Relaxed point defects in KCuPdS5 (P21/m)

Each is one defect in a periodic cell, named by the atoms that it adds and removes. Nearby atoms may have rearranged, and its site needn't be the most stable one. Unless it was free, the lattice is the bulk crystal's, which may come from another functional.

Pd in place of one S atom (Cu8K8Pd9S39, charge -1, atomic moments summing to 0.8 μB), loosely relaxed in r2SCAN+rVV10:
64
Lattice="-4.1578 6.751 -8.2556 -4.1578 -6.751 -8.2556 -11.9673 0 -0.124" pbc="T T T"
Pd -20.207 0.01 -16.592
Pd -14.328 -0.017 -16.543
S -16.039 0.084 -14.917
S -9.887 0.089 -14.764
S -13.587 -1.737 -13.294
S -7.651 -1.745 -13.274
K -13.883 1.675 -13.04
K -7.838 1.668 -12.73
K -16.652 -1.636 -12.148
K -10.668 -1.732 -11.95
S -16.845 1.671 -11.64
S -10.866 1.668 -11.529
S -14.521 -3.253 -10.124
S -14.546 -0.095 -10.111
S -14.549 3.436 -10.1
S -8.518 -3.297 -9.981
S -8.529 -0.134 -9.995
S -8.532 3.476 -9.993
S -13.22 -1.659 -9.723
S -13.214 4.997 -9.724
Cu -13.452 -5.088 -9.645
S -7.206 -1.711 -9.617
S -7.206 5.052 -9.604
S -11.229 -5.083 -9.541
S -5.194 -5.082 -9.474
S -11.239 1.67 -9.527
S -5.269 1.672 -9.513
Cu -13.524 1.672 -9.202
Cu -7.538 1.673 -9.152
Cu -7.478 -5.078 -9.14
Pd -16.053 -3.413 -8.342
Pd -10.175 -3.409 -8.275
Pd -10.155 -0.032 -8.291
Pd -4.182 -0.009 -8.261
Pd -10.152 3.366 -8.283
Pd -4.187 3.352 -8.253
Cu -12.742 -1.673 -7.516
Cu -12.745 5.016 -7.513
Cu -6.794 -1.718 -7.361
Cu -6.792 5.064 -7.346
Pd -13.584 -5.102 -7.117
S -15.037 -1.663 -7.135
S -15.036 5.008 -7.135
S -9.078 -1.729 -7.044
S -13.069 1.669 -6.956
S -9.077 5.068 -7.04
S -7.031 -5.076 -6.902
S -7.087 1.674 -6.917
S -11.906 -3.505 -6.672
S -11.772 0.076 -6.58
S -11.775 3.263 -6.581
S -5.727 -3.487 -6.516
S -5.78 0.091 -6.529
S -5.779 3.257 -6.522
S -9.432 -1.688 -5.041
S -3.499 -1.66 -5.022
K -9.579 1.667 -4.722
K -3.609 1.67 -4.542
K -12.495 -1.788 -3.903
K -6.512 -1.687 -3.696
S -12.608 1.668 -3.336
S -6.605 1.668 -3.293
S -10.367 -0.17 -1.871
S -4.353 -0.112 -1.729

Pd in place of one S atom (Cu8K8Pd9S39, charge -3, atomic moments summing to 0.7 μB), loosely relaxed in r2SCAN+rVV10:
64
Lattice="-4.1578 6.751 -8.2556 -4.1578 -6.751 -8.2556 -11.9673 0 -0.124" pbc="T T T"
Pd -20.214 0.012 -16.609
S -9.953 0.094 -14.847
S -16.403 0.292 -14.009
S -13.717 -1.633 -13.355
S -7.727 -1.735 -13.219
K -13.646 1.747 -12.98
K -7.805 1.66 -12.806
K -10.731 -1.746 -12.06
K -16.712 -2.154 -11.913
Pd -16.559 1.023 -11.787
S -10.806 1.656 -11.559
S -14.741 0.04 -10.388
S -14.34 -3.27 -10.104
S -8.545 -3.305 -10
S -8.552 -0.112 -10.035
S -14.397 3.548 -10.01
S -8.563 3.488 -10.042
S -12.861 -1.883 -9.766
S -7.176 5.017 -9.714
S -7.241 -1.698 -9.649
S -11.274 1.663 -9.568
S -5.254 1.87 -9.645
S -11.229 -5.101 -9.452
S -5.147 -5.087 -9.546
S -12.816 5.282 -9.446
Cu -7.44 -5.094 -9.274
Cu -13.623 1.626 -9.287
Cu -7.486 1.694 -9.273
Cu -13.51 -5.026 -9.008
Pd -10.801 6.249 -8.659
Pd -16.061 -3.322 -8.487
Pd -4.239 0.125 -8.405
Pd -16.096 3.43 -8.385
Pd -10.153 0.009 -8.305
Pd -10.201 3.402 -8.339
Pd -10.112 -3.417 -8.231
Cu -12.711 -1.627 -7.557
Cu -6.781 -1.665 -7.412
Cu -6.907 5.092 -7.421
S -15.009 -1.593 -7.309
S -15.038 5.07 -7.072
S -9.179 5.153 -7.122
Cu -12.752 5.267 -7.079
S -7.058 -5.045 -7.017
S -9.055 -1.665 -7.04
S -13.104 1.687 -7.032
S -7.13 1.715 -6.984
S -13.214 -4.822 -6.81
S -5.73 -3.463 -6.625
S -11.774 0.143 -6.585
S -5.786 0.155 -6.601
S -11.796 3.275 -6.585
S -5.832 3.306 -6.604
S -11.751 -3.396 -6.527
S -3.435 -1.628 -5.17
S -9.414 -1.619 -5.026
K -9.556 1.741 -4.624
K -3.646 1.654 -4.645
K -6.46 -1.611 -3.763
K -12.42 -1.788 -3.703
S -12.562 1.471 -3.413
S -6.675 1.708 -3.224
S -4.176 -0.103 -2.007
S -10.156 -0.083 -1.724

S in place of one K atom (Cu8K7Pd8S41, charge +1), loosely relaxed in r2SCAN+rVV10:
64
Lattice="-4.1578 6.751 -8.2556 -4.1578 -6.751 -8.2556 -11.9673 0 -0.124" pbc="T T T"
S -15.96 0.109 -14.911
S -9.886 0.112 -14.782
S -13.655 -1.651 -13.313
S -7.653 -1.744 -13.334
K -13.719 1.69 -12.982
S -6.787 2.284 -12.325
K -16.714 -1.82 -12.086
K -10.66 -1.648 -12.016
S -17.131 1.474 -11.731
S -10.767 1.718 -11.514
S -14.523 -3.269 -10.13
S -8.506 -3.268 -10.051
S -14.52 -0.096 -10.123
S -14.53 3.442 -10.12
S -8.533 -0.106 -10.049
S -8.616 3.501 -9.942
S -13.218 -1.685 -9.747
S -13.231 5.038 -9.744
S -11.204 -5.07 -9.614
S -7.223 -1.672 -9.636
S -7.25 5.034 -9.594
S -5.22 -5.066 -9.501
S -11.221 1.706 -9.55
S -5.31 1.654 -9.47
Cu -13.481 -5.077 -9.345
Cu -7.495 -5.062 -9.192
Cu -13.5 1.672 -9.221
Cu -7.583 1.685 -9.123
Pd -16.116 -3.37 -8.391
Pd -16.11 6.742 -8.388
Pd -10.133 -3.396 -8.346
Pd -10.132 0.007 -8.32
Pd -4.187 -0.038 -8.288
Pd -10.205 3.414 -8.257
Pd -4.188 3.369 -8.284
Cu -12.755 -1.69 -7.506
Cu -12.791 5.052 -7.51
Cu -6.784 -1.723 -7.395
Cu -6.798 5.087 -7.355
S -15.032 -1.675 -7.165
S -15.065 5.033 -7.168
S -13.085 -5.072 -7.114
S -9.065 -1.711 -7.088
S -13.085 1.655 -6.993
S -9.085 5.089 -7.044
S -7.035 -5.07 -6.942
S -7.089 1.67 -6.901
S -11.786 -3.508 -6.669
S -11.757 0.092 -6.612
S -11.83 3.267 -6.563
S -5.735 -3.498 -6.534
S -5.778 0.08 -6.54
S -5.782 3.268 -6.547
S -9.484 -1.721 -5.101
S -3.488 -1.608 -5.077
K -9.591 1.69 -4.672
K -3.614 1.702 -4.579
K -12.547 -1.661 -3.826
K -6.513 -1.716 -3.752
S -12.628 1.661 -3.362
S -6.629 1.682 -3.341
S -10.369 -0.129 -1.882
S -4.357 -0.111 -1.77
Pd -5.994 0.002 -0.077

S in place of one K atom (Cu8K7Pd8S41, charge -1), loosely relaxed in r2SCAN+rVV10:
64
Lattice="-4.1578 6.751 -8.2556 -4.1578 -6.751 -8.2556 -11.9673 0 -0.124" pbc="T T T"
Pd -8.314 0.006 -16.483
S -15.932 0.151 -14.898
S -9.908 0.122 -14.753
S -7.766 -1.853 -13.289
S -13.666 -1.657 -13.327
K -13.681 1.689 -12.931
S -6.471 1.025 -12.234
K -16.75 -1.663 -12.075
K -10.702 -1.663 -11.992
S -16.733 1.82 -11.687
S -10.746 1.669 -11.49
S -14.526 -3.244 -10.102
S -14.498 -0.089 -10.105
S -14.454 3.497 -10.065
S -8.517 -3.287 -10.028
S -8.614 -0.139 -9.972
S -8.573 3.474 -10.02
S -13.194 -1.685 -9.701
S -13.175 5.107 -9.676
S -11.213 -5.054 -9.604
S -7.255 -1.675 -9.61
S -7.239 5.034 -9.624
S -5.227 -5.06 -9.483
S -11.218 1.671 -9.518
Cu -7.413 1.656 -9.464
S -5.15 1.759 -9.466
Cu -13.493 -5.047 -9.317
Cu -7.506 -5.069 -9.157
Cu -13.49 1.687 -9.216
Pd -16.119 0.016 -8.386
Pd -16.096 3.429 -8.36
Pd -10.143 -6.734 -8.333
Pd -10.139 -3.376 -8.329
Pd -10.184 -0.031 -8.253
Pd -10.157 3.374 -8.282
Pd -4.155 -3.366 -8.239
Cu -12.784 -1.665 -7.449
Cu -6.791 -1.726 -7.37
Cu -12.785 5.081 -7.421
Cu -6.796 5.108 -7.375
S -13.076 -5.033 -7.083
S -15.063 -1.665 -7.127
S -7.112 1.694 -7.051
S -15.061 5.074 -7.093
S -9.085 5.087 -7.066
S -9.078 -1.712 -7.034
S -13.098 1.702 -6.955
S -7.049 -5.051 -6.909
S -11.772 -3.478 -6.641
S -5.816 0.12 -6.585
S -11.782 3.284 -6.57
S -5.816 3.273 -6.575
S -5.734 -3.481 -6.5
S -11.8 0.117 -6.537
S -9.497 -1.72 -5.037
S -3.52 -1.594 -5.029
K -9.579 1.69 -4.664
K -3.637 1.672 -4.59
K -6.504 -1.728 -3.755
K -12.56 -1.635 -3.789
S -12.631 1.697 -3.351
S -6.631 1.682 -3.341
S -10.366 -0.106 -1.833
S -4.356 -0.107 -1.776

S in place of one K atom (Cu8K7Pd8S41, charge -3), loosely relaxed in r2SCAN+rVV10:
64
Lattice="-4.1578 6.751 -8.2556 -4.1578 -6.751 -8.2556 -11.9673 0 -0.124" pbc="T T T"
S -15.682 0.008 -14.982
S -9.923 0.121 -14.773
S -13.45 -1.865 -13.302
S -7.625 -1.754 -13.293
K -13.748 1.59 -12.994
K -16.584 -1.604 -12.198
K -10.603 -1.701 -11.986
S -16.634 1.626 -11.619
S -10.802 1.677 -11.553
S -14.493 -0.133 -10.088
S -8.527 3.449 -10.082
S -14.507 3.467 -10.14
S -14.505 -3.298 -9.979
S -8.57 -3.308 -9.98
S -8.578 -0.126 -10.035
S -7.139 4.963 -9.708
S -13.21 5.063 -9.717
S -13.191 -1.721 -9.615
S -7.264 -1.701 -9.637
S -11.243 1.684 -9.572
S -5.206 1.689 -9.555
S -5.227 -5.031 -9.463
S -11.239 -5.186 -9.432
Cu -7.475 1.656 -9.322
Cu -7.508 -5.099 -9.19
Cu -13.516 1.684 -9.231
Cu -13.559 -5.109 -9.012
Pd -16.098 3.364 -8.404
Pd -10.186 0.001 -8.296
Pd -4.179 0.036 -8.277
Pd -10.125 3.345 -8.333
Pd -9.929 6.619 -8.338
Pd -4.164 6.747 -8.252
Pd -10.227 -3.398 -8.249
Pd -4.216 -3.316 -8.202
Cu -12.713 5.079 -7.506
Cu -6.681 5.079 -7.467
Cu -6.886 -1.642 -7.383
Cu -12.823 -1.722 -7.35
S -15.114 -1.582 -7.093
S -8.941 4.941 -7.066
S -15.017 5.056 -7.145
S -9.146 -1.689 -7.041
S -13.085 1.692 -6.978
S -7.128 1.744 -7.03
S -7.118 -5.069 -6.929
S -13.488 -5.071 -6.651
S -11.802 0.092 -6.572
S -5.844 0.153 -6.576
S -11.767 3.267 -6.625
S -5.757 3.259 -6.571
S -11.85 -3.559 -6.548
S -5.907 -3.423 -6.529
S -3.031 -4.441 -5.451
S -9.499 -1.661 -5.03
S -3.618 -1.286 -5.019
K -9.627 1.668 -4.601
K -3.664 1.808 -4.536
K -12.624 -1.846 -3.882
K -6.53 -1.686 -3.714
S -12.643 1.724 -3.334
S -6.734 1.68 -3.222
S -4.224 -0.151 -1.892
S -10.36 -0.105 -1.829

S in place of one Cu atom (Cu7K8Pd8S41, charge +1), loosely relaxed in r2SCAN+rVV10:
64
Lattice="-4.1578 6.751 -8.2556 -4.1578 -6.751 -8.2556 -11.9673 0 -0.124" pbc="T T T"
S -15.845 0.132 -14.817
S -9.929 0.173 -14.777
S -13.699 -1.716 -13.297
S -7.635 -1.568 -13.243
K -7.716 1.764 -12.957
K -13.68 1.714 -12.904
K -10.832 -1.952 -12.075
K -16.691 -1.665 -12.003
S -16.577 1.849 -11.625
S -10.793 1.657 -11.516
S -9.024 -0.334 -10.207
S -8.591 -3.37 -10.064
S -14.503 -3.247 -10.074
S -14.497 -0.081 -10.105
S -14.438 3.585 -10.085
S -8.495 3.265 -9.919
S -7.355 1.422 -9.772
S -13.202 -1.662 -9.669
S -7.405 -1.668 -9.737
S -13.141 5.162 -9.671
S -11.187 -5.176 -9.536
S -5.24 -5.057 -9.525
S -11.278 1.7 -9.535
S -5.052 1.882 -9.535
S -7.074 4.954 -9.543
Cu -7.542 -5.157 -9.228
Cu -13.467 -5.023 -9.243
Cu -13.546 1.737 -9.227
Pd -16.111 -6.695 -8.363
Pd -10.162 -3.436 -8.328
Pd -4.203 -3.341 -8.28
Pd -10.331 -0.068 -8.33
Pd -4.194 0.06 -8.29
Pd -10.096 3.298 -8.256
Pd -16.039 3.519 -8.34
Pd -10.08 6.665 -8.283
Cu -6.866 -1.582 -7.503
Cu -12.802 -1.668 -7.418
Cu -12.713 5.109 -7.433
Cu -6.709 5.061 -7.322
S -15.098 -1.651 -7.158
S -9.143 -1.687 -7.111
S -14.98 5.19 -7.082
S -13.026 -5.078 -6.996
S -7.122 -5.049 -6.97
S -13.112 1.742 -6.979
S -9.017 4.998 -6.999
S -6.979 1.845 -6.754
S -11.761 -3.468 -6.602
S -5.868 -3.405 -6.629
S -5.795 0.16 -6.563
S -11.762 3.288 -6.585
S -11.833 0.143 -6.537
S -5.59 3.329 -6.419
S -9.518 -1.687 -5.112
S -3.541 -1.668 -5.046
K -3.568 1.644 -4.559
K -9.572 1.653 -4.636
K -6.572 -1.743 -3.806
K -12.502 -1.629 -3.8
S -12.599 1.692 -3.373
S -6.605 1.51 -3.268
S -4.327 -0.334 -1.753
S -10.335 -0.055 -1.824

S in place of one Cu atom (Cu7K8Pd8S41, charge -1), loosely relaxed in r2SCAN+rVV10:
64
Lattice="-4.1578 6.751 -8.2556 -4.1578 -6.751 -8.2556 -11.9673 0 -0.124" pbc="T T T"
Pd -14.315 -0.02 -16.537
S -15.879 0.136 -14.774
S -9.943 0.144 -14.787
S -13.699 -1.664 -13.312
S -7.691 -1.568 -13.229
K -7.797 1.961 -13.152
K -13.679 1.726 -12.868
K -10.788 -1.845 -12.093
K -16.762 -1.529 -11.96
S -10.727 1.575 -11.539
S -16.577 1.914 -11.485
S -7.084 0.656 -10.711
S -8.704 -0.434 -10.165
S -14.509 -3.235 -10.076
S -14.461 -0.061 -10.08
S -14.388 3.563 -10.05
S -8.721 -3.498 -9.98
S -8.562 3.447 -9.979
S -7.382 -1.979 -9.69
S -13.181 -1.669 -9.671
S -7.282 4.979 -9.623
S -13.114 5.176 -9.638
S -11.291 -5.132 -9.524
S -5.248 -5.029 -9.513
S -11.164 1.675 -9.547
S -5.072 1.89 -9.372
Cu -7.497 -5.162 -9.17
Cu -13.555 -5.019 -9.156
Cu -13.443 1.727 -9.227
Pd -16.077 0.079 -8.365
Pd -10.242 -3.435 -8.254
Pd -4.181 -3.332 -8.259
Pd -10.124 -0.017 -8.305
Pd -10.134 3.369 -8.27
Pd -15.955 3.493 -8.305
Pd -4.149 -6.687 -8.239
Cu -6.83 -1.638 -7.495
Cu -12.78 -1.669 -7.417
Cu -12.743 5.102 -7.372
Cu -6.773 5.085 -7.388
S -9.096 -1.742 -7.067
S -15.065 -1.648 -7.126
S -7.043 1.772 -7.087
S -15.006 5.209 -7.059
S -13.077 1.69 -6.974
S -9.065 5.063 -7.04
S -13.071 -5.077 -6.925
S -7.111 -5.044 -6.947
S -5.847 -3.413 -6.592
S -11.757 0.12 -6.57
S -5.823 0.157 -6.627
S -11.776 3.276 -6.561
S -11.815 -3.462 -6.51
S -5.734 3.295 -6.542
S -9.465 -1.676 -5.059
S -3.5 -1.59 -5.003
K -9.583 1.697 -4.694
K -3.649 1.713 -4.576
K -6.503 -1.735 -3.72
K -12.513 -1.609 -3.723
S -12.631 1.746 -3.371
S -6.73 1.597 -3.267
S -4.393 -0.151 -1.76
S -10.332 -0.065 -1.816

S in place of one Cu atom (Cu7K8Pd8S41, charge -3), loosely relaxed in r2SCAN+rVV10:
64
Lattice="-4.1578 6.751 -8.2556 -4.1578 -6.751 -8.2556 -11.9673 0 -0.124" pbc="T T T"
Pd -20.254 -0.029 -16.588
S -15.876 0.177 -14.873
S -9.918 0.072 -14.728
S -13.689 -1.61 -13.308
S -7.638 -1.644 -13.226
K -7.757 1.85 -13.035
K -13.798 1.783 -12.918
K -10.799 -1.932 -12.186
K -16.698 -1.498 -12.046
S -16.681 1.844 -11.549
S -11.017 1.917 -11.544
S -7.53 0.476 -10.434
S -9.257 -0.41 -10.181
S -14.507 -3.229 -10.058
S -14.485 -0.061 -10.091
S -14.474 3.558 -10.12
S -8.344 -3.361 -10.016
S -8.57 3.396 -9.934
S -13.175 -1.648 -9.687
S -7.252 4.915 -9.652
S -13.13 5.11 -9.695
S -11.167 -5.038 -9.599
S -6.638 -2.298 -9.643
S -11.36 1.847 -9.533
S -5.2 -5.14 -9.428
S -5.191 1.783 -9.437
Cu -13.437 -5.002 -9.268
Cu -13.611 1.751 -9.112
Cu -7.532 -5.205 -9.049
Pd -10.03 -3.354 -8.369
Pd -16.098 0.045 -8.367
Pd -10.366 0.116 -8.279
Pd -16.019 3.399 -8.345
Pd -4.148 -3.388 -8.182
Pd -10.186 3.44 -8.25
Cu -6.756 -1.646 -7.492
Cu -12.773 -1.613 -7.427
Cu -12.72 5.121 -7.442
Cu -6.733 5.06 -7.443
S -9.046 -1.571 -7.191
S -15.05 -1.661 -7.104
S -14.98 5.092 -7.074
S -13.014 -4.985 -7.015
S -7.049 1.694 -7.032
S -9.037 5.094 -7.039
S -7.081 -5.082 -6.856
S -13.189 1.797 -6.874
S -11.694 -3.4 -6.655
S -5.783 0.133 -6.559
S -5.755 3.253 -6.56
S -5.826 -3.47 -6.472
S -11.899 0.193 -6.452
S -11.812 3.327 -6.499
S -9.413 -1.609 -5.154
S -3.467 -1.617 -4.969
K -9.598 1.699 -4.693
K -3.611 1.744 -4.512
K -12.463 -1.63 -3.765
K -6.493 -1.668 -3.721
S -6.655 1.634 -3.355
S -12.604 1.638 -3.291
S -4.319 -0.162 -1.795
S -10.299 -0.066 -1.801
Pd -5.948 0.015 -0.088

S in place of one Pd atom (Cu8K8Pd7S41, charge -2), loosely relaxed in r2SCAN+rVV10:
64
Lattice="-4.1578 6.751 -8.2556 -4.1578 -6.751 -8.2556 -11.9673 0 -0.124" pbc="T T T"
S -15.887 0.08 -14.863
S -10.216 0.125 -14.548
S -13.646 -1.721 -13.335
S -7.651 -1.74 -13.216
K -7.813 1.582 -12.924
K -13.74 1.705 -12.85
K -16.678 -1.576 -12.072
K -10.705 -1.698 -11.98
S -16.795 1.712 -11.665
S -10.799 1.597 -11.484
S -14.476 -3.259 -10.105
S -14.474 -0.09 -10.101
S -14.353 3.504 -10.057
S -8.595 -3.251 -10.043
S -8.535 -0.108 -10.015
S -8.53 3.464 -10.037
S -5.404 -4.739 -9.691
S -13.185 -1.68 -9.698
S -12.694 4.676 -9.666
S -11.222 -5.099 -9.574
S -7.243 -1.705 -9.64
S -7.202 5.036 -9.628
S -11.202 1.623 -9.493
S -5.195 1.733 -9.531
Cu -13.471 -5.083 -9.29
Cu -7.608 -5.058 -9.156
Cu -7.475 1.686 -9.224
Cu -13.524 1.648 -9.134
Pd -16.151 -3.289 -8.442
Pd -16.111 0.021 -8.406
Pd -16.04 3.384 -8.377
Pd -10.176 -3.396 -8.318
Pd -10.133 -0.052 -8.274
Pd -10.103 3.325 -8.284
Pd -10.125 6.727 -8.325
Cu -12.776 -1.726 -7.449
Cu -6.798 -1.667 -7.397
Cu -12.675 4.993 -7.432
Cu -6.775 5.105 -7.39
S -15.049 -1.671 -7.137
S -14.906 4.938 -7.066
S -9.065 5.035 -7.073
S -13.08 -5.138 -7.045
S -9.067 -1.746 -7.046
S -7.075 1.727 -6.965
S -7.171 -4.986 -6.919
S -13.015 1.666 -6.933
S -11.799 -3.531 -6.608
S -5.778 -3.468 -6.587
S -11.753 0.036 -6.552
S -5.782 0.128 -6.578
S -5.748 3.312 -6.577
S -11.652 3.184 -6.513
S -9.469 -1.739 -5.051
S -3.474 -1.687 -5.015
K -9.581 1.647 -4.627
K -3.664 1.737 -4.642
K -6.504 -1.747 -3.779
K -12.474 -1.703 -3.702
S -12.759 1.994 -3.503
S -6.629 1.673 -3.311
S -10.502 0.056 -1.999
S -4.353 -0.131 -1.792
S -12.074 0.073 -0.831

S in place of one Pd atom (Cu8K8Pd7S41, charge -1, atomic moments summing to 0.7 μB), relaxed in r2SCAN+rVV10:
64
Lattice="-4.1578 6.751 -8.2556 -4.1578 -6.751 -8.2556 -11.9673 0 -0.124" pbc="T T T"
S -15.907 0.089 -14.87
S -10.224 0.129 -14.563
S -13.672 -1.722 -13.34
S -7.644 -1.695 -13.289
K -7.814 1.644 -12.92
K -13.735 1.679 -12.883
K -16.683 -1.624 -12.066
K -10.723 -1.706 -11.983
S -16.795 1.695 -11.667
S -10.808 1.613 -11.501
S -14.477 -3.247 -10.102
S -14.501 -0.103 -10.099
S -14.418 3.45 -10.091
S -8.568 -3.252 -10.048
S -8.542 -0.109 -10.04
S -8.54 3.469 -10.034
S -13.187 -1.668 -9.696
S -7.234 -1.69 -9.654
S -12.839 4.69 -9.695
S -11.191 -5.072 -9.574
S -5.35 -4.836 -9.642
S -7.221 5.041 -9.619
S -11.22 1.642 -9.514
S -5.22 1.696 -9.544
Cu -13.424 -5.019 -9.277
Cu -7.574 -5.06 -9.182
Cu -7.497 1.684 -9.221
Cu -13.525 1.631 -9.133
Pd -16.148 -3.3 -8.437
Pd -16.131 0.01 -8.397
Pd -16.056 3.33 -8.387
Pd -10.153 -3.374 -8.319
Pd -10.137 -0.029 -8.294
Pd -10.135 3.345 -8.295
Pd -10.133 6.736 -8.322
Cu -12.671 4.988 -7.485
Cu -12.772 -1.712 -7.441
Cu -6.786 -1.67 -7.415
Cu -6.796 5.098 -7.378
S -15.05 -1.674 -7.135
S -9.059 -1.709 -7.058
S -14.904 4.884 -7.104
S -9.08 5.039 -7.072
S -13.064 -5.092 -7.028
S -7.074 1.714 -6.968
S -7.185 -4.983 -6.93
S -13.036 1.661 -6.929
S -11.766 -3.507 -6.599
S -5.785 -3.473 -6.59
S -11.743 0.06 -6.56
S -5.785 0.121 -6.562
S -5.758 3.303 -6.586
S -11.681 3.203 -6.523
S -9.463 -1.71 -5.063
S -3.472 -1.682 -5.015
K -9.584 1.664 -4.621
K -3.662 1.724 -4.624
K -6.493 -1.731 -3.792
K -12.476 -1.652 -3.693
S -12.724 1.882 -3.465
S -6.625 1.678 -3.315
S -10.389 0.049 -1.903
S -4.363 -0.128 -1.789
S -11.933 0.034 -0.626
